Relaxed structures from a DFT study of the perfect 60° dislocation in ZnSe (F-43m)

They can include metastable forms and reference structures, such as a clean host or a free molecule. Learned potentials proposed many of the starting structures, and made any amorphous part.

A clean dipole's atoms and cell (144 Se and 144 Zn atoms), relaxed in r2SCAN:
288
Lattice="18.7825 -19.6992 -1.0492 22.3749 19.6992 1.0492 0 0 8.0139" pbc="T T T"
Se 18.913 -18.477 0.03
Se 14.639 -15.194 0.205
Se 21.499 -15.194 0.205
Zn 16.96 -14.355 0.216
Zn 23.82 -14.355 0.215
Se 17.225 -11.911 0.38
Se 24.085 -11.911 0.38
Zn 12.687 -11.071 0.39
Zn 19.546 -11.071 0.39
Zn 26.406 -11.071 0.39
Se 12.951 -8.628 0.554
Se 19.811 -8.628 0.554
Se 26.671 -8.627 0.554
Zn 8.413 -7.788 0.565
Zn 15.273 -7.788 0.565
Zn 22.132 -7.788 0.565
Zn 28.992 -7.788 0.565
Se 8.678 -5.344 0.73
Se 15.537 -5.344 0.729
Se 22.397 -5.344 0.729
Se 29.256 -5.344 0.729
Zn 10.999 -4.505 0.74
Zn 17.858 -4.505 0.74
Zn 24.718 -4.505 0.74
Zn 31.578 -4.505 0.74
Se 4.404 -2.061 0.904
Se 11.264 -2.061 0.904
Se 18.123 -2.061 0.904
Se 24.983 -2.061 0.904
Se 31.842 -2.061 0.904
Se 38.702 -2.061 0.904
Zn 6.725 -1.222 0.915
Zn 13.585 -1.222 0.915
Zn 20.444 -1.222 0.915
Zn 27.304 -1.222 0.915
Zn 34.163 -1.222 0.915
Se 6.99 1.222 1.079
Se 13.85 1.222 1.079
Se 20.709 1.222 1.079
Se 27.569 1.222 1.079
Se 34.428 1.222 1.079
Zn 2.452 2.061 1.09
Zn 9.311 2.061 1.09
Zn 16.171 2.062 1.09
Zn 23.03 2.062 1.09
Zn 29.89 2.061 1.09
Zn 36.749 2.062 1.09
Se 9.576 4.505 1.254
Se 16.435 4.505 1.254
Se 23.295 4.505 1.254
Se 30.155 4.505 1.254
Zn 11.897 5.345 1.265
Zn 18.757 5.345 1.265
Zn 25.616 5.345 1.265
Zn 32.476 5.345 1.265
Se 12.162 7.789 1.429
Se 19.021 7.789 1.429
Se 25.881 7.789 1.429
Se 32.74 7.789 1.429
Zn 14.483 8.628 1.44
Zn 21.343 8.628 1.44
Zn 28.202 8.628 1.44
Se 14.748 11.072 1.604
Se 21.607 11.072 1.604
Se 28.467 11.072 1.604
Zn 17.069 11.911 1.615
Zn 23.928 11.911 1.615
Se 17.334 14.355 1.779
Se 24.193 14.355 1.779
Zn 19.655 15.194 1.789
Zn 26.514 15.194 1.79
Zn 17.804 -17.638 2.044
Zn 22.241 18.478 1.964
Se 18.069 -15.194 2.208
Zn 20.39 -14.355 2.219
Se 13.795 -11.911 2.383
Se 20.655 -11.911 2.383
Se 27.514 -11.911 2.383
Zn 16.117 -11.071 2.394
Zn 22.976 -11.071 2.394
Se 9.522 -8.628 2.558
Se 16.381 -8.628 2.558
Se 23.241 -8.628 2.558
Se 30.1 -8.628 2.558
Zn 11.843 -7.788 2.569
Zn 18.702 -7.788 2.569
Zn 25.562 -7.788 2.569
Se 5.248 -5.344 2.733
Se 12.108 -5.344 2.733
Se 18.967 -5.344 2.733
Se 25.827 -5.344 2.733
Se 32.686 -5.344 2.733
Zn 7.569 -4.505 2.744
Zn 14.429 -4.505 2.744
Zn 21.288 -4.505 2.743
Zn 28.148 -4.505 2.744
Zn 35.007 -4.505 2.744
Se 7.834 -2.061 2.908
Se 14.694 -2.061 2.908
Se 21.553 -2.061 2.908
Se 28.413 -2.061 2.908
Se 35.272 -2.061 2.908
Zn 3.295 -1.222 2.919
Zn 10.155 -1.222 2.919
Zn 17.015 -1.222 2.919
Zn 23.874 -1.222 2.919
Zn 30.734 -1.222 2.919
Zn 37.593 -1.222 2.919
Se 3.56 1.222 3.083
Se 10.42 1.222 3.083
Se 17.28 1.222 3.083
Se 24.139 1.222 3.083
Se 30.999 1.222 3.083
Se 37.858 1.222 3.083
Zn 5.881 2.062 3.093
Zn 12.741 2.062 3.093
Zn 19.601 2.061 3.093
Zn 26.46 2.061 3.094
Zn 33.32 2.061 3.094
Se 6.146 4.505 3.257
Se 13.006 4.505 3.258
Se 19.865 4.505 3.258
Se 26.725 4.505 3.258
Se 33.584 4.505 3.258
Zn 8.467 5.345 3.268
Zn 15.327 5.345 3.268
Zn 22.186 5.345 3.268
Zn 29.046 5.345 3.268
Zn 35.905 5.345 3.268
Se 15.592 7.788 3.432
Se 22.451 7.788 3.432
Se 29.311 7.789 3.432
Zn 11.053 8.628 3.443
Zn 17.913 8.628 3.443
Zn 24.772 8.628 3.443
Zn 31.632 8.628 3.443
Se 18.177 11.072 3.607
Se 25.037 11.072 3.607
Zn 13.639 11.911 3.618
Zn 20.499 11.911 3.618
Zn 27.358 11.911 3.618
Se 20.763 14.355 3.782
Zn 23.084 15.194 3.793
Se 18.913 -18.477 4.037
Se 23.349 17.638 3.957
Se 14.639 -15.194 4.212
Se 21.499 -15.194 4.212
Zn 16.96 -14.355 4.222
Zn 23.82 -14.355 4.222
Se 17.225 -11.911 4.387
Se 24.085 -11.911 4.387
Zn 12.687 -11.071 4.397
Zn 19.546 -11.071 4.397
Zn 26.406 -11.071 4.397
Se 12.951 -8.628 4.561
Se 19.811 -8.628 4.561
Se 26.671 -8.627 4.561
Zn 8.413 -7.788 4.572
Zn 15.273 -7.788 4.572
Zn 22.132 -7.788 4.572
Zn 28.992 -7.788 4.572
Se 8.678 -5.344 4.736
Se 15.537 -5.344 4.736
Se 22.397 -5.344 4.736
Se 29.256 -5.344 4.736
Zn 10.999 -4.505 4.747
Zn 17.858 -4.505 4.747
Zn 24.718 -4.505 4.747
Zn 31.578 -4.505 4.747
Se 4.404 -2.061 4.911
Se 11.264 -2.061 4.911
Se 18.123 -2.061 4.911
Se 24.983 -2.061 4.911
Se 31.842 -2.061 4.911
Se 38.702 -2.061 4.911
Zn 6.725 -1.222 4.922
Zn 13.585 -1.222 4.922
Zn 20.444 -1.222 4.922
Zn 27.304 -1.222 4.922
Zn 34.163 -1.222 4.922
Se 6.99 1.222 5.086
Se 13.85 1.222 5.086
Se 20.709 1.222 5.086
Se 27.569 1.222 5.086
Se 34.428 1.222 5.086
Zn 2.451 2.062 5.097
Zn 9.311 2.062 5.097
Zn 16.171 2.062 5.097
Zn 23.03 2.062 5.097
Zn 29.89 2.061 5.097
Zn 36.749 2.062 5.097
Se 9.576 4.505 5.261
Se 16.436 4.505 5.261
Se 23.295 4.505 5.261
Se 30.155 4.505 5.261
Zn 11.897 5.345 5.272
Zn 18.757 5.345 5.272
Zn 25.616 5.345 5.272
Zn 32.476 5.345 5.272
Se 12.162 7.789 5.436
Se 19.021 7.789 5.436
Se 25.881 7.789 5.436
Se 32.74 7.789 5.436
Zn 14.483 8.628 5.447
Zn 21.342 8.628 5.447
Zn 28.202 8.628 5.447
Se 14.748 11.072 5.611
Se 21.607 11.072 5.611
Se 28.467 11.072 5.611
Zn 17.069 11.911 5.621
Zn 23.928 11.911 5.622
Se 17.334 14.355 5.786
Se 24.193 14.355 5.786
Zn 19.655 15.194 5.796
Zn 26.514 15.194 5.796
Zn 22.241 18.477 5.971
Zn 17.804 -17.638 6.051
Se 18.069 -15.194 6.215
Zn 20.39 -14.355 6.226
Se 13.795 -11.911 6.39
Se 20.655 -11.911 6.39
Se 27.514 -11.911 6.39
Zn 16.116 -11.071 6.401
Zn 22.976 -11.071 6.401
Se 9.522 -8.628 6.565
Se 16.381 -8.628 6.565
Se 23.241 -8.628 6.565
Se 30.1 -8.627 6.565
Zn 11.843 -7.788 6.576
Zn 18.702 -7.788 6.576
Zn 25.562 -7.788 6.576
Se 5.248 -5.344 6.74
Se 12.108 -5.344 6.74
Se 18.967 -5.344 6.74
Se 25.827 -5.344 6.74
Se 32.686 -5.344 6.74
Zn 7.569 -4.505 6.751
Zn 14.429 -4.505 6.751
Zn 21.288 -4.505 6.75
Zn 28.148 -4.505 6.75
Zn 35.007 -4.505 6.751
Se 7.834 -2.061 6.915
Se 14.694 -2.061 6.915
Se 21.553 -2.061 6.915
Se 28.413 -2.061 6.915
Se 35.272 -2.061 6.915
Zn 3.295 -1.222 6.926
Zn 10.155 -1.222 6.926
Zn 17.015 -1.222 6.926
Zn 23.874 -1.222 6.926
Zn 30.734 -1.222 6.925
Zn 37.593 -1.222 6.926
Se 3.56 1.222 7.09
Se 10.42 1.222 7.09
Se 17.279 1.222 7.09
Se 24.139 1.222 7.09
Se 30.999 1.222 7.09
Se 37.858 1.222 7.09
Zn 5.881 2.062 7.1
Zn 12.741 2.062 7.1
Zn 19.601 2.061 7.1
Zn 26.46 2.061 7.101
Zn 33.32 2.061 7.101
Se 6.146 4.505 7.264
Se 13.006 4.505 7.265
Se 19.865 4.505 7.265
Se 26.725 4.505 7.265
Se 33.584 4.505 7.265
Zn 8.467 5.345 7.275
Zn 15.327 5.345 7.275
Zn 22.186 5.345 7.275
Zn 29.046 5.345 7.275
Zn 35.905 5.345 7.275
Se 15.592 7.789 7.439
Se 22.451 7.788 7.439
Se 29.311 7.789 7.439
Zn 11.053 8.628 7.45
Zn 17.913 8.628 7.45
Zn 24.772 8.628 7.45
Zn 31.632 8.628 7.45
Se 18.177 11.072 7.614
Se 25.037 11.072 7.614
Zn 13.639 11.911 7.625
Zn 20.499 11.911 7.625
Zn 27.358 11.911 7.625
Se 20.763 14.355 7.789
Zn 23.085 15.194 7.8
Se 23.349 17.638 7.964

A clean dipole's atoms and cell (144 Se and 144 Zn atoms), relaxed in r2SCAN:
288
Lattice="17.2869 -19.6569 -1.8854 24.2465 19.6569 1.5418 0 0 8.0139" pbc="T T T"
Se 31.414 -2.044 -0.253
Se 38.336 -2.044 -0.31
Zn 33.723 -1.222 -0.282
Zn 29.102 -7.774 -0.156
Se 29.103 -5.32 -0.19
Zn 24.49 -4.497 -0.162
Zn 31.412 -4.498 -0.219
Se 24.491 -2.043 -0.195
Zn 19.879 -1.221 -0.167
Zn 26.801 -1.222 -0.224
Se 24.482 -11.872 -0.064
Zn 26.791 -11.05 -0.094
Se 19.87 -8.596 -0.07
Se 26.792 -8.596 -0.127
Zn 22.18 -7.774 -0.099
Se 15.259 -5.32 -0.075
Se 22.181 -5.32 -0.133
Zn 17.569 -4.497 -0.104
Se 10.647 -2.043 -0.081
Se 17.569 -2.043 -0.138
Zn 6.034 -1.222 -0.053
Zn 12.957 -1.222 -0.11
Se 22.171 -15.148 -0.002
Zn 17.558 -14.326 0.026
Se 10.638 -11.872 0.049
Se 17.56 -11.872 -0.008
Zn 12.947 -11.05 0.02
Zn 19.869 -11.05 -0.037
Se 12.948 -8.596 -0.013
Zn 8.336 -7.774 0.015
Zn 15.258 -7.774 -0.042
Se 8.336 -5.32 -0.018
Zn 10.646 -4.498 -0.047
Se 3.725 -2.044 -0.024
Se 15.249 -15.148 0.055
Zn 23.359 18.435 1.546
Zn 39.495 2.054 1.63
Zn 34.883 5.331 1.625
Se 27.962 7.784 1.649
Zn 30.272 8.607 1.62
Se 23.35 11.06 1.643
Se 30.273 11.061 1.586
Zn 25.66 11.883 1.614
Se 18.738 14.336 1.638
Se 25.66 14.336 1.581
Zn 21.048 15.159 1.609
Zn 27.97 15.159 1.552
Se 34.875 -2.044 1.722
Zn 37.184 -1.222 1.693
Se 30.264 1.232 1.717
Se 37.185 1.232 1.66
Zn 25.651 2.054 1.745
Zn 32.573 2.054 1.688
Se 25.652 4.508 1.712
Se 32.574 4.508 1.654
Zn 21.039 5.33 1.74
Zn 27.962 5.33 1.682
Se 21.04 7.784 1.706
Zn 16.427 8.607 1.734
Zn 23.35 8.606 1.677
Se 16.428 11.061 1.701
Zn 18.738 11.883 1.672
Se 30.253 -8.596 1.848
Se 25.642 -5.32 1.842
Se 32.564 -5.32 1.785
Zn 27.951 -4.498 1.813
Zn 34.874 -4.498 1.756
Se 21.03 -2.043 1.837
Se 27.953 -2.044 1.779
Zn 23.34 -1.222 1.808
Zn 30.262 -1.222 1.75
Se 16.419 1.233 1.832
Se 23.341 1.233 1.774
Zn 18.729 2.054 1.803
Se 11.806 4.508 1.826
Se 18.729 4.509 1.769
Zn 14.116 5.331 1.797
Se 14.117 7.785 1.763
Zn 23.33 -11.05 1.938
Se 23.331 -8.596 1.905
Zn 18.719 -7.774 1.933
Zn 25.641 -7.774 1.876
Se 18.72 -5.319 1.899
Zn 14.107 -4.498 1.928
Zn 21.029 -4.497 1.87
Se 14.108 -2.043 1.894
Zn 9.495 -1.222 1.922
Zn 16.418 -1.221 1.865
Se 2.574 1.232 1.946
Se 9.496 1.232 1.888
Zn 4.883 2.055 1.917
Zn 11.806 2.054 1.86
Zn 7.194 5.331 1.854
Se 18.71 -15.148 2.03
Zn 21.02 -14.326 2.001
Se 14.099 -11.872 2.024
Se 21.021 -11.872 1.967
Zn 16.408 -11.05 1.995
Se 9.487 -8.596 2.019
Se 16.409 -8.596 1.962
Zn 11.797 -7.774 1.99
Se 4.875 -5.32 2.014
Se 11.798 -5.32 1.957
Zn 7.185 -4.498 1.985
Se 7.186 -2.044 1.951
Zn 2.573 -1.222 1.979
Se 16.4 -18.425 2.093
Zn 18.709 -17.602 2.064
Zn 14.098 -14.326 2.058
Se 36.035 4.509 3.629
Se 31.423 7.784 3.623
Zn 33.733 8.607 3.594
Se 26.811 11.06 3.618
Zn 22.199 11.883 3.647
Zn 29.121 11.883 3.589
Se 22.199 14.336 3.613
Zn 24.509 15.159 3.584
Se 24.51 17.613 3.55
Se 38.336 -2.044 3.697
Zn 33.723 -1.222 3.725
Se 26.802 1.232 3.749
Se 33.725 1.232 3.692
Zn 29.112 2.054 3.72
Zn 36.034 2.055 3.663
Se 22.19 4.508 3.744
Se 29.113 4.508 3.686
Zn 24.5 5.33 3.715
Zn 31.422 5.33 3.657
Se 17.578 7.785 3.738
Se 24.501 7.784 3.681
Zn 19.888 8.606 3.709
Zn 26.811 8.606 3.652
Se 19.889 11.06 3.676
Zn 15.276 11.883 3.704
Se 29.103 -5.32 3.817
Zn 24.49 -4.497 3.845
Zn 31.412 -4.498 3.788
Se 24.491 -2.043 3.812
Se 31.414 -2.044 3.754
Zn 19.879 -1.221 3.84
Zn 26.801 -1.222 3.782
Se 19.88 1.233 3.807
Zn 15.267 2.055 3.835
Zn 22.19 2.054 3.777
Se 15.268 4.509 3.801
Zn 10.655 5.331 3.829
Zn 17.577 5.33 3.772
Se 10.656 7.785 3.795
Zn 12.965 8.607 3.766
Se 24.482 -11.872 3.942
Zn 26.791 -11.05 3.913
Se 19.87 -8.596 3.937
Se 26.792 -8.596 3.88
Zn 22.18 -7.774 3.908
Zn 29.102 -7.774 3.851
Se 15.259 -5.32 3.932
Se 22.181 -5.32 3.874
Zn 17.569 -4.497 3.902
Se 10.647 -2.043 3.926
Se 17.569 -2.043 3.869
Zn 12.957 -1.222 3.897
Se 6.035 1.232 3.921
Se 12.958 1.233 3.864
Zn 8.344 2.055 3.891
Se 8.345 4.509 3.858
Se 22.171 -15.148 4.005
Zn 17.558 -14.326 4.033
Se 17.56 -11.872 3.999
Zn 12.947 -11.05 4.027
Zn 19.869 -11.05 3.97
Se 12.948 -8.596 3.994
Zn 8.336 -7.774 4.022
Zn 15.258 -7.774 3.965
Se 8.336 -5.32 3.989
Zn 10.646 -4.498 3.96
Se 3.725 -2.044 3.983
Zn 6.034 -1.222 3.954
Se 15.249 -15.148 4.062
Se 10.638 -11.872 4.056
Zn 39.495 2.054 5.637
Zn 34.883 5.331 5.632
Zn 30.272 8.607 5.627
Se 30.273 11.061 5.593
Zn 25.66 11.883 5.621
Se 18.738 14.336 5.645
Se 25.66 14.336 5.588
Zn 21.048 15.159 5.616
Zn 27.97 15.159 5.559
Zn 23.359 18.435 5.553
Se 34.875 -2.044 5.729
Zn 37.184 -1.222 5.7
Se 30.264 1.232 5.724
Se 37.185 1.232 5.666
Zn 32.573 2.054 5.695
Se 25.652 4.508 5.719
Se 32.574 4.508 5.661
Zn 21.039 5.33 5.747
Zn 27.962 5.33 5.689
Se 21.04 7.784 5.713
Se 27.962 7.784 5.656
Zn 16.427 8.607 5.741
Zn 23.35 8.606 5.684
Se 16.428 11.061 5.708
Se 23.35 11.06 5.651
Zn 18.738 11.883 5.679
Se 25.642 -5.32 5.849
Se 32.564 -5.32 5.792
Zn 27.951 -4.498 5.82
Zn 34.874 -4.498 5.763
Se 21.03 -2.043 5.844
Se 27.953 -2.044 5.786
Zn 23.34 -1.222 5.815
Zn 30.262 -1.222 5.757
Se 16.419 1.233 5.839
Se 23.341 1.233 5.781
Zn 18.729 2.054 5.81
Zn 25.651 2.054 5.752
Se 11.806 4.508 5.833
Se 18.729 4.509 5.776
Zn 14.116 5.331 5.804
Se 14.117 7.785 5.77
Zn 23.33 -11.05 5.945
Se 23.331 -8.596 5.912
Se 30.253 -8.596 5.855
Zn 18.719 -7.774 5.94
Zn 25.641 -7.774 5.883
Se 18.72 -5.319 5.906
Zn 14.107 -4.498 5.935
Zn 21.029 -4.497 5.877
Se 14.108 -2.043 5.901
Zn 9.495 -1.222 5.929
Zn 16.418 -1.221 5.872
Se 9.496 1.232 5.895
Zn 4.883 2.055 5.924
Zn 11.806 2.054 5.867
Zn 7.194 5.331 5.861
Se 18.71 -15.148 6.037
Zn 21.02 -14.326 6.008
Se 14.099 -11.872 6.031
Se 21.021 -11.872 5.974
Zn 16.408 -11.05 6.002
Se 9.487 -8.596 6.026
Se 16.409 -8.596 5.969
Zn 11.797 -7.774 5.997
Se 4.875 -5.32 6.021
Se 11.798 -5.32 5.964
Zn 7.185 -4.498 5.992
Se 7.186 -2.044 5.958
Zn 2.573 -1.222 5.986
Se 2.574 1.232 5.953
Se 16.4 -18.425 6.1
Zn 18.709 -17.602 6.071
Zn 14.098 -14.326 6.065
Se 36.035 4.509 7.636
Se 31.423 7.784 7.63
Zn 33.733 8.607 7.601
Se 26.811 11.06 7.625
Zn 29.121 11.883 7.596
Se 22.199 14.336 7.62
Zn 24.509 15.159 7.591
Se 24.51 17.613 7.557
Se 33.725 1.232 7.699
Zn 29.112 2.054 7.727
Zn 36.034 2.055 7.669
Se 29.113 4.508 7.693
Zn 24.5 5.33 7.722
Zn 31.422 5.33 7.664
Se 17.578 7.785 7.745
Se 24.501 7.784 7.688
Zn 19.888 8.606 7.716
Zn 26.811 8.606 7.659
Se 19.889 11.06 7.683
Zn 15.276 11.883 7.711
Zn 22.199 11.883 7.654
Se 19.88 1.233 7.814
Se 26.802 1.232 7.756
Zn 15.267 2.055 7.842
Zn 22.19 2.054 7.784
Se 15.268 4.509 7.808
Se 22.19 4.508 7.751
Zn 10.655 5.331 7.836
Zn 17.577 5.33 7.779
Se 10.656 7.785 7.802
Zn 12.965 8.607 7.773
Se 6.035 1.232 7.928
Se 12.958 1.233 7.871
Zn 8.344 2.055 7.898
Se 8.345 4.509 7.865

A clean dipole's atoms and cell (144 Se and 144 Zn atoms), relaxed in r2SCAN:
288
Lattice="17.3437 -19.6456 -1.9933 24.2685 19.6456 2.007 0 0 8.0139" pbc="T T T"
Se 15.297 -15.139 -0.012
Se 22.232 -15.139 -0.009
Zn 17.609 -14.319 -0.01
Se 10.673 -11.864 -0.014
Se 17.608 -11.865 -0.011
Se 24.543 -11.864 -0.009
Zn 12.985 -11.044 -0.013
Zn 19.92 -11.045 -0.01
Zn 26.855 -11.044 -0.008
Se 12.984 -8.59 -0.014
Se 19.919 -8.59 -0.011
Se 26.854 -8.59 -0.009
Zn 8.361 -7.77 -0.015
Zn 15.296 -7.77 -0.013
Zn 22.231 -7.77 -0.01
Zn 29.166 -7.77 -0.008
Se 8.359 -5.316 -0.016
Se 15.295 -5.316 -0.013
Se 22.23 -5.316 -0.011
Se 29.165 -5.316 -0.009
Zn 10.671 -4.496 -0.015
Zn 17.607 -4.496 -0.012
Zn 24.542 -4.496 -0.01
Zn 31.477 -4.496 -0.008
Se 3.734 -2.042 -0.018
Se 10.67 -2.041 -0.015
Se 17.605 -2.041 -0.013
Se 24.541 -2.042 -0.011
Se 31.476 -2.042 -0.009
Se 38.411 -2.042 -0.007
Zn 6.047 -1.222 -0.017
Zn 12.982 -1.222 -0.015
Zn 19.918 -1.222 -0.012
Zn 26.853 -1.222 -0.01
Zn 33.788 -1.222 -0.008
Se 16.454 -18.413 1.993
Zn 18.766 -17.593 1.994
Se 18.764 -15.139 1.994
Zn 14.142 -14.319 1.992
Zn 21.077 -14.319 1.994
Se 14.14 -11.864 1.991
Se 21.075 -11.865 1.993
Zn 16.453 -11.045 1.992
Zn 23.387 -11.044 1.995
Se 9.516 -8.59 1.989
Se 16.451 -8.59 1.991
Se 23.386 -8.59 1.994
Se 30.322 -8.59 1.996
Zn 11.828 -7.77 1.99
Zn 18.764 -7.77 1.992
Zn 25.699 -7.77 1.995
Se 4.891 -5.316 1.987
Se 11.827 -5.316 1.989
Se 18.762 -5.316 1.991
Se 25.697 -5.316 1.994
Se 32.633 -5.316 1.996
Zn 7.204 -4.496 1.987
Zn 14.139 -4.496 1.99
Zn 21.074 -4.496 1.992
Zn 28.009 -4.496 1.995
Zn 34.945 -4.496 1.997
Se 7.202 -2.042 1.986
Se 14.138 -2.041 1.989
Se 21.073 -2.041 1.991
Se 28.008 -2.042 1.993
Se 34.944 -2.042 1.996
Zn 2.579 -1.222 1.985
Zn 9.514 -1.222 1.988
Zn 16.45 -1.222 1.99
Zn 23.386 -1.222 1.992
Zn 30.321 -1.222 1.994
Zn 37.256 -1.222 1.997
Se 2.578 1.232 1.984
Se 9.513 1.233 1.986
Se 16.449 1.233 1.989
Se 23.385 1.233 1.991
Se 30.32 1.232 1.994
Se 37.255 1.232 1.996
Zn 4.89 2.053 1.985
Zn 11.825 2.052 1.988
Zn 18.761 2.052 1.99
Zn 25.697 2.052 1.992
Zn 32.632 2.052 1.994
Zn 39.567 2.052 1.997
Se 11.824 4.507 1.987
Se 18.759 4.507 1.989
Se 25.695 4.507 1.992
Se 32.631 4.507 1.994
Zn 7.201 5.327 1.985
Zn 14.136 5.327 1.988
Zn 21.072 5.326 1.99
Zn 28.008 5.326 1.992
Zn 34.943 5.327 1.994
Se 14.135 7.781 1.987
Se 21.071 7.781 1.989
Se 28.006 7.781 1.991
Zn 16.447 8.601 1.988
Zn 23.383 8.6 1.99
Zn 30.319 8.601 1.992
Se 16.446 11.055 1.987
Se 23.382 11.055 1.989
Se 30.317 11.055 1.991
Zn 18.758 11.875 1.988
Zn 25.694 11.875 1.99
Se 18.757 14.329 1.987
Se 25.692 14.329 1.989
Zn 21.069 15.149 1.988
Zn 28.004 15.149 1.99
Zn 23.38 18.424 1.988
Se 15.297 -15.139 3.995
Se 22.232 -15.139 3.998
Zn 17.609 -14.319 3.997
Se 10.673 -11.864 3.993
Se 17.608 -11.865 3.996
Se 24.543 -11.864 3.998
Zn 12.985 -11.044 3.994
Zn 19.92 -11.045 3.997
Zn 26.855 -11.044 3.999
Se 12.984 -8.59 3.993
Se 19.919 -8.59 3.996
Se 26.854 -8.59 3.998
Zn 8.361 -7.77 3.992
Zn 15.296 -7.77 3.994
Zn 22.231 -7.77 3.997
Zn 29.166 -7.77 3.999
Se 8.359 -5.316 3.991
Se 15.295 -5.316 3.994
Se 22.23 -5.316 3.996
Se 29.165 -5.316 3.998
Zn 10.671 -4.496 3.992
Zn 17.607 -4.496 3.995
Zn 24.542 -4.496 3.997
Zn 31.477 -4.496 3.999
Se 3.734 -2.042 3.989
Se 10.67 -2.041 3.991
Se 17.606 -2.041 3.994
Se 24.541 -2.042 3.996
Se 31.476 -2.042 3.998
Se 38.411 -2.042 4
Zn 6.047 -1.222 3.99
Zn 12.982 -1.222 3.992
Zn 19.918 -1.222 3.995
Zn 26.853 -1.222 3.997
Zn 33.788 -1.222 3.999
Se 6.045 1.233 3.989
Se 12.981 1.233 3.991
Se 19.917 1.233 3.994
Se 26.852 1.233 3.996
Se 33.788 1.232 3.998
Zn 8.357 2.053 3.99
Zn 15.293 2.053 3.993
Zn 22.229 2.052 3.995
Zn 29.164 2.052 3.997
Zn 36.1 2.053 3.999
Se 8.356 4.507 3.989
Se 15.291 4.507 3.992
Se 22.227 4.507 3.994
Se 29.163 4.506 3.996
Se 36.098 4.507 3.998
Zn 10.668 5.327 3.99
Zn 17.604 5.327 3.993
Zn 24.54 5.326 3.995
Zn 31.475 5.327 3.997
Se 10.667 7.781 3.989
Se 17.603 7.781 3.992
Se 24.538 7.781 3.994
Se 31.474 7.781 3.996
Zn 12.979 8.601 3.99
Zn 19.915 8.601 3.993
Zn 26.851 8.601 3.995
Zn 33.786 8.601 3.996
Se 19.914 11.055 3.992
Se 26.849 11.055 3.994
Zn 15.29 11.875 3.99
Zn 22.226 11.875 3.992
Zn 29.162 11.875 3.995
Se 22.224 14.329 3.991
Zn 24.537 15.149 3.992
Se 24.535 17.604 3.991
Se 16.454 -18.413 6
Zn 18.766 -17.593 6.001
Se 18.764 -15.139 6.001
Zn 14.142 -14.319 5.999
Zn 21.077 -14.319 6.001
Se 14.14 -11.864 5.998
Se 21.075 -11.865 6
Zn 16.453 -11.045 5.999
Zn 23.387 -11.044 6.002
Se 9.516 -8.59 5.996
Se 16.451 -8.59 5.998
Se 23.386 -8.59 6.001
Se 30.322 -8.59 6.003
Zn 11.828 -7.77 5.997
Zn 18.764 -7.77 5.999
Zn 25.699 -7.77 6.002
Se 4.891 -5.316 5.994
Se 11.827 -5.316 5.996
Se 18.762 -5.316 5.998
Se 25.697 -5.316 6.001
Se 32.633 -5.316 6.003
Zn 7.204 -4.496 5.995
Zn 14.139 -4.496 5.997
Zn 21.074 -4.496 5.999
Zn 28.009 -4.496 6.002
Zn 34.945 -4.496 6.004
Se 7.202 -2.042 5.993
Se 14.138 -2.041 5.996
Se 21.073 -2.041 5.998
Se 28.008 -2.042 6
Se 34.944 -2.042 6.003
Zn 2.579 -1.222 5.992
Zn 9.514 -1.222 5.995
Zn 16.45 -1.222 5.997
Zn 23.386 -1.222 5.999
Zn 30.321 -1.222 6.002
Zn 37.256 -1.222 6.004
Se 2.578 1.232 5.992
Se 9.513 1.233 5.993
Se 16.449 1.233 5.996
Se 23.385 1.233 5.998
Se 30.32 1.232 6.001
Se 37.255 1.232 6.003
Zn 4.89 2.053 5.992
Zn 11.825 2.052 5.995
Zn 18.761 2.052 5.997
Zn 25.697 2.052 5.999
Zn 32.632 2.052 6.001
Zn 39.567 2.052 6.004
Se 11.824 4.507 5.994
Se 18.759 4.507 5.996
Se 25.695 4.507 5.999
Se 32.631 4.507 6.001
Zn 7.2 5.327 5.992
Zn 14.136 5.327 5.995
Zn 21.072 5.326 5.997
Zn 28.008 5.326 5.999
Zn 34.943 5.327 6.001
Se 14.135 7.781 5.994
Se 21.071 7.781 5.996
Se 28.006 7.781 5.998
Zn 16.447 8.601 5.995
Zn 23.383 8.6 5.997
Zn 30.319 8.601 5.999
Se 16.446 11.055 5.994
Se 23.382 11.055 5.996
Se 30.317 11.055 5.998
Zn 18.758 11.875 5.995
Zn 25.694 11.875 5.997
Se 18.757 14.329 5.994
Se 25.692 14.329 5.996
Zn 21.069 15.149 5.995
Zn 28.004 15.149 5.997
Zn 23.38 18.424 5.995
Se 6.045 1.233 7.996
Se 12.981 1.233 7.998
Se 19.917 1.233 8.001
Se 26.852 1.233 8.003
Se 33.788 1.232 8.005
Zn 8.357 2.053 7.997
Zn 15.293 2.053 8
Zn 22.229 2.052 8.002
Zn 29.164 2.052 8.004
Zn 36.1 2.053 8.006
Se 8.356 4.507 7.996
Se 15.291 4.507 7.999
Se 22.227 4.507 8.001
Se 29.163 4.506 8.003
Se 36.098 4.507 8.005
Zn 10.668 5.327 7.997
Zn 17.604 5.327 8
Zn 24.54 5.326 8.002
Zn 31.475 5.327 8.004
Se 10.667 7.781 7.996
Se 17.603 7.781 7.999
Se 24.538 7.781 8
Se 31.474 7.781 8.003
Zn 12.979 8.601 7.997
Zn 19.915 8.601 7.999
Zn 26.851 8.601 8.002
Zn 33.786 8.601 8.003
Se 19.914 11.055 7.999
Se 26.849 11.055 8.001
Zn 15.29 11.875 7.997
Zn 22.226 11.875 7.999
Zn 29.162 11.875 8.002
Se 22.224 14.329 7.998
Zn 24.537 15.149 7.999
Se 24.535 17.604 7.998
